Relaxed point defects in ZrGe2 (Cmcm)

Each is one defect in a periodic cell, named by the atoms that it adds and removes. Nearby atoms may have rearranged, and its site needn't be the most stable one. Unless it was free, the lattice is the bulk crystal's, which may come from another functional.

One Zr vacancy (Ge36Zr17), relaxed in r2SCAN:
53
Lattice="-5.7223 -7.6178 0 0 -15.2355 0 0 0 11.3085" pbc="T T T"
Ge -3.84 -19.131 0.942
Ge -1.895 -16.037 0.942
Zr -3.817 -13.631 0.942
Ge -1.882 -11.514 0.942
Ge 0 -8.557 0.942
Ge -3.827 -8.419 0.942
Zr -1.905 -6.014 0.942
Ge 0 -3.806 0.942
Zr -3.825 -16.888 2.81
Ge -1.783 -14.294 2.75
Ge 0 -11.5 2.795
Ge -3.82 -11.424 2.817
Zr -1.897 -9.27 2.81
Ge 0 -6.792 2.823
Ge -3.939 -6.677 2.75
Ge -1.902 -3.806 2.817
Zr 0 -1.612 2.843
Ge -3.815 -19.051 4.715
Ge -1.925 -16.062 4.683
Zr -3.813 -13.631 4.701
Zr 0 -13.622 4.723
Ge -1.908 -11.433 4.715
Ge 0 -8.52 4.717
Ge -3.797 -8.444 4.683
Zr -1.909 -6.013 4.701
Ge 0 -3.807 4.695
Zr -3.801 -16.856 6.597
Ge -1.918 -14.386 6.597
Ge -3.815 -11.427 6.597
Ge 0 -11.422 6.597
Zr -1.921 -9.239 6.597
Ge -3.804 -6.768 6.597
Ge 0 -6.726 6.597
Ge -1.907 -3.809 6.597
Zr 0 -1.613 6.597
Ge -3.815 -19.051 8.478
Ge -1.925 -16.062 8.51
Zr -3.813 -13.631 8.492
Zr 0 -13.622 8.47
Ge -1.908 -11.433 8.478
Ge 0 -8.52 8.476
Ge -3.797 -8.444 8.51
Zr -1.909 -6.013 8.492
Ge 0 -3.807 8.498
Zr -3.825 -16.888 10.383
Ge -1.783 -14.294 10.443
Ge 0 -11.5 10.399
Ge -3.82 -11.424 10.376
Zr -1.897 -9.27 10.383
Ge 0 -6.792 10.37
Ge -3.939 -6.677 10.443
Ge -1.902 -3.806 10.376
Zr 0 -1.612 10.35

One Ge vacancy (Ge35Zr18), relaxed in r2SCAN:
53
Lattice="-5.7223 -7.6178 0 0 -15.2355 0 0 0 11.3085" pbc="T T T"
Ge -3.815 -19.034 0.942
Ge -1.866 -16.18 0.942
Zr -3.757 -13.62 0.942
Zr 0 -13.602 0.942
Ge -1.907 -11.416 0.942
Ge -3.857 -8.563 0.942
Ge 0 -8.459 0.942
Zr -1.965 -6.002 0.942
Ge -3.88 -11.423 2.746
Ge -1.843 -3.805 2.746
Zr -3.829 -16.838 2.824
Ge -1.896 -14.387 2.822
Ge 0 -11.417 2.833
Zr -1.894 -9.22 2.824
Ge -3.826 -6.769 2.822
Ge 0 -6.654 2.796
Zr 0 -1.616 2.889
Ge -3.771 -19.043 4.662
Ge -1.916 -16.123 4.723
Zr -3.809 -13.622 4.718
Zr 0 -13.618 4.709
Ge -1.951 -11.425 4.662
Ge -3.807 -8.505 4.723
Ge 0 -8.465 4.697
Zr -1.913 -6.005 4.718
Ge 0 -3.833 4.703
Zr -3.825 -16.855 6.597
Ge -1.905 -14.35 6.597
Ge -3.815 -11.431 6.597
Ge 0 -11.427 6.597
Zr -1.897 -9.237 6.597
Ge -3.817 -6.733 6.597
Ge 0 -6.737 6.597
Ge -1.908 -3.813 6.597
Zr 0 -1.633 6.597
Ge -3.771 -19.043 8.532
Ge -1.916 -16.123 8.471
Zr -3.809 -13.622 8.475
Zr 0 -13.618 8.484
Ge -1.951 -11.425 8.532
Ge -3.807 -8.505 8.471
Ge 0 -8.465 8.496
Zr -1.913 -6.005 8.475
Ge 0 -3.833 8.49
Zr 0 -1.616 10.304
Zr -3.829 -16.838 10.37
Ge -1.896 -14.387 10.371
Ge -3.88 -11.423 10.447
Ge 0 -11.417 10.36
Zr -1.894 -9.22 10.37
Ge -3.826 -6.769 10.371
Ge 0 -6.654 10.397
Ge -1.843 -3.805 10.447
